Relaxed crystal structures

Ni2Ir2S5 (P63/mmc), relaxed in r2SCAN+rVV10:
{"group": "P6_3/mmc", "cell": {"a": 3.499, "c": 26.523}, "sites": [["Ni", "4f", "1/3", "2/3", 0.5687], ["Ir", "4e", 0, 0, 0.1941], ["S", "2c", "1/3", "2/3", 0.25], ["S", "4e", 0, 0, 0.0417], ["S", "4f", "1/3", "2/3", 0.6502]]}

Ni2Ir2S5 (Pbcn), relaxed in r2SCAN+rVV10:
{"group": "Pbcn", "cell": {"a": 14.549, "b": 5.954, "c": 6.143}, "sites": [["Ni", "8d", 0.0533, 0.2556, 0.0847], ["Ir", "8d", 0.1675, 0.7544, 0.1794], ["S", "4c", 0, 0.909, 0.25], ["S", "8d", 0.1015, 0.4391, 0.387], ["S", "8d", 0.197, 0.8888, 0.5422]]}

Ni2Ir2S5 (P2/c), relaxed in r2SCAN+rVV10:
{"group": "P2/c", "cell": {"a": 28.759, "b": 5.99, "c": 6.2, "beta": 87.82}, "sites": [["Ni", "4g", 0.0253, 0.2504, 0.0703], ["Ni", "4g", 0.0765, 0.7535, 0.2044], ["Ni", "4g", 0.1275, 0.247, 0.3395], ["Ni", "4g", 0.1786, 0.7563, 0.4892], ["Ir", "4g", 0.2372, 0.2571, 0.5739], ["Ir", "4g", 0.3212, 0.7509, 0.56], ["Ir", "4g", 0.3846, 0.7501, 0.9911], ["Ir", "4g", 0.4682, 0.2505, 0.9763], ["S", "2e", 0, 0.9142, 0.25], ["S", "4g", 0.0525, 0.4201, 0.3848], ["S", "4g", 0.1006, 0.9164, 0.5245], ["S", "4g", 0.1572, 0.408, 0.6545], ["S", "4g", 0.2039, 0.9384, 0.7896], ["S", "4g", 0.2512, 0.389, 0.934], ["S", "4g", 0.3074, 0.8893, 0.923], ["S", "4g", 0.3532, 0.4546, 0.7755], ["S", "4g", 0.397, 0.8921, 0.6294], ["S", "4g", 0.4557, 0.3905, 0.618], ["S", "2f", 0.5, 0.0459, 0.25]]}

Ni2Ir2S5 (R-3m), relaxed in r2SCAN+rVV10:
{"group": "R-3m", "cell": {"a": 6.929, "c": 83.695}, "sites": [["Ni", "6c", 0, 0, 0.6761], ["Ni", "6c", 0, 0, 0.0737], ["Ni", "6c", 0, 0, 0.7231], ["Ni", "6c", 0, 0, 0.4728], ["Ni", "6c", 0, 0, 0.1219], ["Ni", "18h", 0.1634, 0.8366, 0.1578], ["Ir", "6c", 0, 0, 0.3987], ["Ir", "6c", 0, 0, 0.8009], ["Ir", "18h", 0.1644, 0.8356, 0.0313], ["Ir", "18h", 0.5013, 0.4987, 0.0988], ["S", "6c", 0, 0, 0.3505], ["S", "6c", 0, 0, 0.75], ["S", "6c", 0, 0, 0.0471], ["S", "6c", 0, 0, 0.1477], ["S", "6c", 0, 0, 0.4466], ["S", "18h", 0.8386, 0.1614, 0.0165], ["S", "18h", 0.1766, 0.8234, 0.0828], ["S", "18h", 0.4884, 0.5116, 0.0481], ["S", "18h", 0.5049, 0.4951, 0.1491], ["S", "18h", 0.82, 0.18, 0.1153]]}

NiIr2S4 (Fd-3m), relaxed in r2SCAN+rVV10:
{"group": "Fd-3m", "origin": 2, "cell": {"a": 9.71}, "sites": [["Ni", "8a", 0.125, 0.125, 0.125], ["Ir", "16d", 0.5, 0.5, 0.5], ["S", "32e", 0.2565, 0.2565, 0.2565]]}

Ni2Ir2S5 (I-4), relaxed in r2SCAN+rVV10:
{"group": "I-4", "cell": {"a": 15.404, "c": 9.73}, "sites": [["Ni", "2b", 0, 0, 0.5], ["Ni", "2c", 0, 0.5, 0.25], ["Ni", "4e", 0, 0, 0.2556], ["Ni", "8g", 0.1564, 0.9483, -0.0002], ["Ni", "8g", 0.3038, 0.8982, -0.0015], ["Ni", "8g", 0.1997, 0.0996, 0.2498], ["Ir", "8g", 0.2965, 0.1492, 0.8787], ["Ir", "8g", 0.4985, 0.2529, 0.8707], ["Ir", "8g", 0.4498, 0.1005, 0.1258], ["Ir", "8g", 0.3517, 0.3021, 0.1301], ["S", "8g", 0.0985, 0.0494, 0.1211], ["S", "8g", 0.4945, 0.2476, 0.1162], ["S", "8g", 0.3055, 0.1545, 0.1206], ["S", "8g", 0.4457, 0.1076, 0.8821], ["S", "8g", 0.3508, 0.2944, 0.8849], ["S", "8g", 0.1062, 0.0527, 0.6253], ["S", "8g", 0.5034, 0.2454, 0.6316], ["S", "8g", 0.2923, 0.1441, 0.6354], ["S", "8g", 0.4526, 0.0923, 0.3679], ["S", "8g", 0.345, 0.2984, 0.3694]]}

Ni2Ir2S5 (Cm), relaxed in r2SCAN+rVV10:
{"group": "Cm", "cell": {"a": 22.785, "b": 6.922, "c": 16.809, "beta": 119.06}, "sites": [["Ni", "2a", 0.103, 0, 0.154], ["Ni", "2a", 0.8936, 0, 0.8402], ["Ni", "4b", 0.0493, 0.2554, 0.9442], ["Ni", "4b", 0.9463, 0.2564, 0.0469], ["Ni", "2a", 0.0962, 0.5, 0.1444], ["Ni", "2a", 0.2954, 0.5, 0.9414], ["Ni", "2a", 0.4973, 0.5, 0.7448], ["Ni", "2a", 0.698, 0.5, 0.5422], ["Ni", "2a", 0.8949, 0.5, 0.3414], ["Ni", "2a", 0.2, 0, 0.3002], ["Ni", "2a", 0.3935, 0, 0.0981], ["Ni", "2a", 0.6012, 0, 0.8918], ["Ni", "2a", 0.7961, 0, 0.693], ["Ni", "2a", -0.0028, 0, 0.4935], ["Ir", "4b", 0.1479, 0.2484, 0.7175], ["Ir", "4b", 0.3485, 0.2506, 0.5212], ["Ir", "4b", 0.5459, 0.2522, 0.3158], ["Ir", "4b", 0.7434, 0.2512, 0.1179], ["Ir", "2a", 0.3012, 0, 0.8237], ["Ir", "2a", 0.4982, 0, 0.6189], ["Ir", "2a", 0.6972, 0, 0.4193], ["Ir", "2a", 0.8961, 0, 0.2145], ["Ir", "2a", 0.1939, 0, 0.9187], ["Ir", "2a", 0.4011, 0, 0.7265], ["Ir", "2a", 0.5958, 0, 0.5175], ["Ir", "2a", 0.7962, 0, 0.3194], ["S", "4b", 0.0484, 0.2403, 0.0718], ["S", "4b", 0.2433, 0.2336, 0.864], ["S", "4b", 0.4458, 0.234, 0.6661], ["S", "4b", 0.6421, 0.2372, 0.4627], ["S", "4b", 0.8433, 0.2313, 0.2638], ["S", "2a", -0.003, 0, 0.8718], ["S", "2a", 0.2003, 0, 0.6775], ["S", "2a", 0.3979, 0, 0.4772], ["S", "2a", 0.5971, 0, 0.2771], ["S", "2a", 0.7946, 0, 0.0747], ["S", "2a", 0.898, 0, 0.9706], ["S", "2a", 0.1026, 0, 0.7686], ["S", "2a", 0.3064, 0, 0.576], ["S", "2a", 0.502, 0, 0.3689], ["S", "2a", 0.7019, 0, 0.1719], ["S", "4b", 0.2522, 0.2649, 0.378], ["S", "4b", 0.4476, 0.2558, 0.1764], ["S", "4b", 0.6525, 0.2557, 0.9723], ["S", "4b", 0.8469, 0.265, 0.7689], ["S", "4b", 0.05, 0.2626, 0.572], ["S", "2a", 0.2029, 0, 0.1715], ["S", "2a", 0.3911, 0, 0.9665], ["S", "2a", 0.5988, 0, 0.7584], ["S", "2a", 0.7964, 0, 0.5605], ["S", "2a", -0.0051, 0, 0.3591], ["S", "2a", 0.0964, 0, 0.277], ["S", "2a", 0.2874, 0, 0.0673], ["S", "2a", 0.4967, 0, 0.8631], ["S", "2a", 0.6896, 0, 0.664], ["S", "2a", 0.8912, 0, 0.4673]]}

Ni2Ir2S5 (C2/c), relaxed in r2SCAN+rVV10:
{"group": "C2/c", "cell": {"a": 17.238, "b": 5.904, "c": 6.462, "beta": 119.81}, "sites": [["Ni", "8f", 0.7209, 0.9206, 0.8606], ["Ir", "8f", 0.9398, 0.2491, 0.9584], ["S", "4e", 0, 0.9492, 0.25], ["S", "8f", 0.9094, 0.3923, 0.2583], ["S", "8f", 0.8017, 0.9307, 0.2366]]}

Ni2Ir2S5 (P-1), relaxed in r2SCAN+rVV10:
{"group": "P-1", "cell": {"a": 6.003, "b": 6.518, "c": 7.418, "alpha": 93.22, "beta": 102.74, "gamma": 103.16}, "sites": [["Ni", "2i", 0.0606, 0.0166, 0.295], ["Ni", "2i", 0.1095, 0.3061, 0.0694], ["Ir", "2i", 0.2947, 0.5902, 0.5933], ["Ir", "2i", 0.3517, 0.8363, 0.1235], ["S", "2i", 0.0183, 0.2531, 0.5135], ["S", "2i", 0.189, 0.5779, 0.8793], ["S", "2i", 0.2662, 0.0909, 0.928], ["S", "2i", 0.3729, 0.544, 0.2968], ["S", "2i", 0.4395, 0.0792, 0.3719]]}
